Relaxed structures: R-3m RbNdO2(10-14) on P-4m2 InGaP2(112) [zincblende (110)]

3 cells of RbNdO2(10-14) on 2 of InGaP2(112), with [20-2-1] along [11-1]; the film is strained by +3.5% and +3.4% in the plane and −2.4% along its normal. The learned potential PET-MAD placed the film on the substrate, for up to three pairs of terminations. DFT then relaxed up to 6 Å on each side of the interface, with the rest of the substrate held and the rest of the film rigid, and the same atoms of each slab alone.

The interface (22 Ga, 22 In, 21 Nd, 42 O, 44 P and 21 Rb atoms), relaxed in r2SCAN+rVV10:
172
Lattice="0 8.0219 0 -11.2703 0 0 0 0 53.76" pbc="T T F"
P -7.092 1.657 7.182
P -1.456 1.657 7.182
P -7.317 5.893 7.337
P -1.682 5.893 7.337
In -6.013 3.819 7.845
In -0.378 3.819 7.845
Ga -6.036 7.747 7.911
Ga -0.401 7.747 7.911
In -8.452 1.778 9.358
In -2.817 1.778 9.358
Ga -8.462 5.791 9.434
Ga -2.827 5.791 9.434
P -9.868 7.706 9.401
P -4.233 7.706 9.401
P -9.857 3.874 9.579
P -4.222 3.874 9.579
P -7.05 5.732 11.382
P -1.415 5.732 11.382
P -7.087 1.892 11.531
P -1.452 1.892 11.531
Ga -5.654 3.798 11.503
Ga -0.019 3.798 11.503
In -5.652 7.838 11.507
In -0.017 7.838 11.507
P -9.861 3.742 13.397
P -4.226 3.742 13.397
Ga -8.453 1.822 13.482
Ga -2.818 1.822 13.482
In -8.453 5.833 13.482
In -2.818 5.833 13.482
P -9.861 7.925 13.567
P -4.226 7.925 13.567
P -7.044 1.762 15.402
P -1.409 1.762 15.402
In -5.635 3.854 15.487
In 0 3.854 15.487
Ga -5.635 7.865 15.487
Ga 0 7.865 15.487
P -7.044 5.945 15.572
P -1.409 5.945 15.572
P -9.861 7.805 17.408
P -4.226 7.805 17.408
In -8.453 1.875 17.493
In -2.818 1.875 17.493
Ga -8.453 5.886 17.493
Ga -2.818 5.886 17.493
P -9.861 3.966 17.577
P -4.226 3.966 17.577
P -7.044 5.826 19.413
P -1.409 5.826 19.413
Ga -5.635 3.906 19.498
Ga 0 3.906 19.498
In -5.635 7.917 19.498
In 0 7.917 19.498
P -7.044 1.987 19.583
P -1.409 1.987 19.583
P -9.861 3.846 21.418
P -4.226 3.846 21.418
Ga -8.453 1.927 21.503
Ga -2.818 1.927 21.503
In -8.453 5.938 21.503
In -2.818 5.938 21.503
P -9.861 0.007 21.588
P -4.226 0.007 21.588
P -7.059 1.844 23.438
P -1.456 1.858 23.454
In -5.64 3.931 23.502
In -0.032 3.946 23.474
Ga -0.019 7.982 23.478
P -7.015 6.055 23.573
P -1.419 6.061 23.597
Ga -5.602 7.977 23.571
P -9.871 7.897 25.399
P -9.804 4.07 25.52
Ga -8.418 6.029 25.492
Ga -2.839 6.03 25.526
In -8.426 1.934 25.583
In -2.839 1.917 25.608
P -4.187 4.071 25.601
P -4.3 7.885 25.614
Ga -0.344 3.995 26.942
Ga -6.033 4.088 27.036
In -0.353 7.939 27.184
P -7.295 5.946 27.529
P -1.617 5.823 27.573
P -7.065 2.152 27.661
P -1.415 2.111 27.772
In -5.747 7.982 27.833
O -5.217 0.102 29.842
Rb -3.462 5.54 30.367
Rb -10.932 5.562 30.453
O -9.137 0.151 30.637
Nd -3.359 1.652 30.643
Rb -7.294 5.457 30.63
O -1.572 0.143 30.664
Nd -7.365 1.654 30.678
Nd -11.007 1.567 30.769
O -5.342 3.135 30.893
O -9.092 3.182 30.922
O -1.608 3.209 30.925
O -3.486 1.751 32.948
O -10.994 1.805 33.044
O -7.223 1.76 32.992
Nd -5.345 3.356 33.204
Nd -1.602 3.415 33.234
Rb -5.329 7.299 33.162
Rb -1.6 7.339 33.238
Nd -9.119 3.387 33.263
Rb -9.135 7.349 33.251
O -10.981 4.929 33.428
O -7.228 4.925 33.433
O -3.491 4.938 33.424
O -9.111 3.561 35.637
O -5.355 3.561 35.637
O -1.598 3.561 35.637
Rb -10.991 1.115 35.834
Rb -7.234 1.115 35.834
Rb -3.477 1.115 35.834
Nd -10.989 5.125 35.834
Nd -7.233 5.125 35.834
Nd -3.476 5.125 35.834
O -9.111 6.69 36.03
O -5.354 6.69 36.03
O -1.598 6.69 36.03
O -10.99 5.323 38.22
O -7.233 5.323 38.22
O -3.476 5.323 38.22
Rb -9.112 2.877 38.417
Rb -5.355 2.877 38.417
Rb -1.599 2.877 38.417
Nd -9.111 6.887 38.417
Nd -5.354 6.887 38.417
Nd -1.597 6.887 38.417
O -10.99 0.43 38.613
O -7.233 0.43 38.613
O -3.476 0.43 38.613
O -9.111 7.085 40.803
O -5.355 7.085 40.803
O -1.598 7.085 40.803
Nd -10.989 0.628 41
Nd -7.233 0.628 41
Nd -3.476 0.628 41
Rb -10.991 4.639 41
Rb -7.234 4.639 41
Rb -3.477 4.639 41
O -9.111 2.192 41.196
O -5.354 2.192 41.196
O -1.598 2.192 41.196
O -10.99 0.843 43.469
O -7.233 0.843 43.469
O -3.476 0.843 43.469
Rb -9.109 6.516 43.621
Rb -5.353 6.516 43.621
Rb -1.596 6.516 43.621
Nd -9.114 2.411 43.684
Nd -5.357 2.411 43.684
Nd -1.601 2.411 43.684
O -10.988 4.054 43.867
O -7.231 4.054 43.867
O -3.474 4.054 43.867
O -9.113 2.688 46.029
O -5.356 2.688 46.029
O -1.6 2.688 46.029
Nd -10.992 4.369 46.183
Nd -7.235 4.369 46.183
Nd -3.478 4.369 46.183
O -9.114 5.815 46.291
O -5.357 5.815 46.291
O -1.6 5.815 46.291
Rb -10.985 0.304 46.472
Rb -7.229 0.304 46.472
Rb -3.472 0.304 46.472

The strained slab of R-3m RbNdO2(10-14) alone (21 Nd, 42 O and 21 Rb atoms), relaxed in r2SCAN+rVV10:
84
Lattice="0 8.0219 0 -11.2703 0 0 0 0 30.24" pbc="T T F"
Rb -10.973 5.602 7.163
Rb -7.216 5.602 7.163
Rb -3.46 5.602 7.163
O -9.097 0.159 7.338
O -5.34 0.159 7.338
O -1.583 0.159 7.338
Nd -10.975 1.583 7.497
Nd -7.218 1.583 7.497
Nd -3.461 1.583 7.497
O -9.097 3.237 7.587
O -5.34 3.237 7.587
O -1.583 3.237 7.587
O -10.975 1.858 9.743
O -7.218 1.858 9.743
O -3.461 1.858 9.743
Nd -9.097 3.483 9.919
Nd -5.34 3.483 9.919
Nd -1.583 3.483 9.919
Rb -9.095 7.39 9.958
Rb -5.338 7.39 9.958
Rb -1.581 7.39 9.958
O -10.975 5.014 10.119
O -7.218 5.014 10.119
O -3.461 5.014 10.119
O -9.096 3.65 12.34
O -5.34 3.65 12.34
O -1.583 3.65 12.34
Rb -10.976 1.204 12.537
Rb -7.219 1.204 12.537
Rb -3.462 1.204 12.537
Nd -10.974 5.214 12.537
Nd -7.218 5.214 12.537
Nd -3.461 5.214 12.537
O -9.096 6.779 12.733
O -5.339 6.779 12.733
O -1.583 6.779 12.733
O -10.975 5.412 14.923
O -7.218 5.412 14.923
O -3.461 5.412 14.923
Rb -9.097 2.966 15.12
Rb -5.34 2.966 15.12
Rb -1.584 2.966 15.12
Nd -9.096 6.977 15.12
Nd -5.339 6.977 15.12
Nd -1.582 6.977 15.12
O -10.975 0.519 15.316
O -7.218 0.519 15.316
O -3.461 0.519 15.316
O -9.096 7.175 17.506
O -5.34 7.175 17.506
O -1.583 7.175 17.506
Nd -10.974 0.717 17.703
Nd -7.218 0.717 17.703
Nd -3.461 0.717 17.703
Rb -10.976 4.729 17.703
Rb -7.219 4.729 17.703
Rb -3.462 4.729 17.703
O -9.096 2.282 17.899
O -5.339 2.282 17.899
O -1.583 2.282 17.899
O -10.975 0.932 20.172
O -7.218 0.932 20.172
O -3.461 0.932 20.172
Rb -9.094 6.606 20.325
Rb -5.338 6.606 20.325
Rb -1.581 6.606 20.325
Nd -9.099 2.5 20.387
Nd -5.342 2.5 20.387
Nd -1.586 2.5 20.387
O -10.973 4.143 20.571
O -7.216 4.143 20.571
O -3.459 4.143 20.571
O -9.098 2.778 22.732
O -5.341 2.778 22.732
O -1.585 2.778 22.732
Nd -10.977 4.458 22.886
Nd -7.22 4.458 22.886
Nd -3.463 4.458 22.886
O -9.099 5.904 22.994
O -5.342 5.904 22.994
O -1.585 5.904 22.994
Rb -10.97 0.393 23.176
Rb -7.213 0.393 23.176
Rb -3.457 0.393 23.176
